Relaxed surfaces of YSc2S6Ag3 (P31m)

Miller indices refer to the conventional cell with roughly a = 6.7 Å, c = 6.7 Å. A slab's termination, or an adsorbate's site, needn't be the most stable one. Unless it was free, the lattice is the bulk crystal's, which may come from another functional.

A (2-1-11) slab (12 Ag, 24 S, 8 Sc and 4 Y atoms), relaxed in r2SCAN with the first 18 atoms held:
48
Lattice="9.4693 0 0 2.3908 9.1625 0 0 0 27.2659" pbc="T T F"
S 5.007 1.296 12.347
S 2.519 4.518 12.347
S 9.628 7.438 12.511
Y 2.398 1.853 12.801
Sc 9.507 4.906 12.8
Sc 7.148 7.96 12.8
S 6.91 5.338 13.026
Ag 11.494 8.88 13.136
S 9.149 2.316 13.178
S 4.551 8.268 13.178
Ag 6.352 2.874 13.633
Ag 4.384 5.42 13.633
S 9.757 4.966 15.339
S 7.269 8.187 15.339
S 2.519 1.946 15.502
Sc 9.507 2.468 15.792
Y 7.148 5.522 15.792
Sc 4.788 8.576 15.792
S 4.69 3.625 9.114
S 7.122 0.834 9.21
S 2.605 6.681 9.214
Ag 7.098 3.614 9.771
Ag 5.281 5.962 9.77
Sc 4.745 1.214 9.92
Sc 2.371 4.284 9.919
Y 9.598 7.417 9.9
S 2.12 1.638 10.059
S 9.283 4.674 10.138
S 6.865 7.804 10.138
Ag 9.003 1.539 10.647
Ag 3.759 8.343 10.629
S 11.622 8.972 15.953
S 6.854 2.773 16.071
S 4.4 5.91 16.104
Ag 6.582 0.103 16.77
Ag 3.817 3.299 17.033
Ag 1.783 5.945 16.991
S 9.574 2.665 18.319
S 5.015 8.58 18.353
Sc 7.074 2.978 18.515
S 7.235 5.59 18.513
Sc 4.658 6.006 18.57
Y 11.833 9.161 18.565
Ag 4.384 1.057 18.784
Ag 9.237 7.002 18.791
S 6.865 0.475 19.278
S 4.693 3.562 19.313
S 2.284 6.554 19.33

A (10-10) slab (6 Ag, 12 S, 4 Sc and 2 Y atoms), relaxed in r2SCAN with the first 8 atoms held:
24
Lattice="6.7069 0 0 0 6.6847 0 0 0 25.1597" pbc="T T F"
Ag 3.74 4.271 11.294
Sc 0.009 0 11.615
S 5.214 2.171 11.713
S 1.351 4.517 11.721
S 1.351 1.175 13.439
S 5.214 5.514 13.446
Sc 0.009 3.342 13.545
Ag 3.74 0.929 13.865
S 5.371 2.083 7.579
S 1.348 4.748 7.607
Ag 3.42 3.559 7.889
Sc 0.003 0.021 8.102
Ag 3.902 1.24 9.514
Y 0.066 3.384 9.572
S 5.192 5.624 9.679
S 1.448 1.065 9.759
S 1.448 4.407 15.401
S 5.192 2.282 15.481
Y 0.066 0.042 15.588
Ag 3.902 4.583 15.646
Sc 0.003 3.363 17.058
Ag 3.42 0.217 17.271
S 1.348 1.405 17.553
S 5.371 5.426 17.58

A (2-1-11) slab (12 Ag, 24 S, 8 Sc and 4 Y atoms), relaxed in r2SCAN with the first 24 atoms held:
48
Lattice="9.4693 0 0 2.3908 9.1625 0 0 0 25.5601" pbc="T T F"
S 7.367 3.119 10.641
S 4.878 6.34 10.641
S 0.128 0.099 10.805
Sc 7.116 0.621 11.094
Y 4.758 3.675 11.095
Sc 2.397 6.729 11.094
S 9.27 7.161 11.32
Ag 1.993 1.54 11.43
S 4.519 0.929 11.472
S 2.04 4.139 11.472
Ag 8.711 4.696 11.927
Ag 6.744 7.243 11.927
S 7.237 0.848 13.633
S 2.648 6.789 13.633
S 4.878 3.768 13.797
Sc 4.757 1.236 14.086
Sc 2.397 4.291 14.086
Y 9.508 7.345 14.086
S 2.16 1.669 14.311
Ag 6.744 5.21 14.422
S 9.27 4.598 14.464
S 6.79 7.808 14.464
Ag 9.103 1.75 14.919
Ag 3.992 8.366 14.919
S 9.439 2.536 7.382
S 4.837 8.493 7.382
S 7.155 5.528 7.68
Y -0.001 -0.001 8.153
Ag 3.865 1.079 8.246
Sc 7.195 3.104 8.171
Ag 2.02 3.467 8.246
Sc 4.82 6.178 8.171
Ag 9.029 6.975 8.321
S 4.529 3.499 8.359
S 6.744 0.446 8.536
S 2.134 6.413 8.536
S 4.965 1.239 16.733
S 2.452 4.492 16.733
Ag 6.795 2.856 16.845
Ag 4.479 5.854 16.845
Y 2.343 1.81 16.932
Sc 9.363 4.822 16.885
S 9.568 7.392 16.889
Sc 7.03 7.843 16.885
Ag 11.504 8.887 17.098
S 6.916 5.343 17.43
S 9.223 2.312 17.549
S 4.566 8.341 17.549

A (2-1-12) slab (15 Ag, 30 S, 10 Sc and 5 Y atoms), relaxed in r2SCAN with the first 16 atoms held:
60
Lattice="9.4693 0 0 0 11.5783 0 0 0 25.7987" pbc="T T F"
S 4.178 3.754 10.917
S 4.178 7.824 10.917
S 4.048 0 11.047
Ag 6.088 0 12.385
Ag 5.696 4.18 12.778
S 7.737 5.789 12.817
Ag 5.696 7.398 12.778
S 7.617 2.028 12.938
S 7.617 9.55 12.938
Y 0.039 0 13.17
Sc 0.038 3.859 13.169
Sc 0.038 7.719 13.169
S 1.818 2.035 13.285
S 1.818 9.543 13.285
S 1.689 5.789 13.414
Ag 3.728 5.789 14.752
S 3.123 5.789 7.967
S 3.031 1.993 8.074
S 3.031 9.585 8.074
Ag 1.518 0 8.227
S 6.585 2.059 8.227
S 6.585 9.519 8.227
Ag 1.429 3.955 8.269
Ag 1.429 7.624 8.269
S 6.465 5.789 8.419
Y 4.938 0 8.567
Sc 4.906 3.872 8.567
Sc 4.906 7.706 8.567
Ag 8.252 5.789 10.062
S 0.564 0 10.506
Ag 7.232 2.075 10.524
Ag 7.232 9.503 10.524
S 0.466 3.773 10.557
S 0.466 7.805 10.557
Sc 2.333 1.905 10.735
Sc 2.333 9.673 10.735
Y 2.372 5.789 10.78
S 5.319 0 15.145
S 5.264 3.75 15.205
S 5.264 7.828 15.205
Ag 3.212 1.833 15.311
Ag 3.212 9.745 15.311
Sc 7.121 1.903 15.637
S 8.906 3.737 15.641
Y 7.188 5.789 15.606
S 8.906 7.841 15.641
Sc 7.121 9.676 15.637
S 8.803 0 15.793
Ag 1.539 3.885 16.818
Ag 1.539 7.694 16.818
Ag 1.495 0 16.94
Sc 4.722 3.897 17.613
S 2.969 5.789 17.591
Sc 4.722 7.681 17.613
Y 4.787 0 17.738
S 2.899 1.982 17.858
S 2.899 9.596 17.858
S 6.453 2.07 18.019
S 6.453 9.509 18.019
S 6.313 5.789 18.113
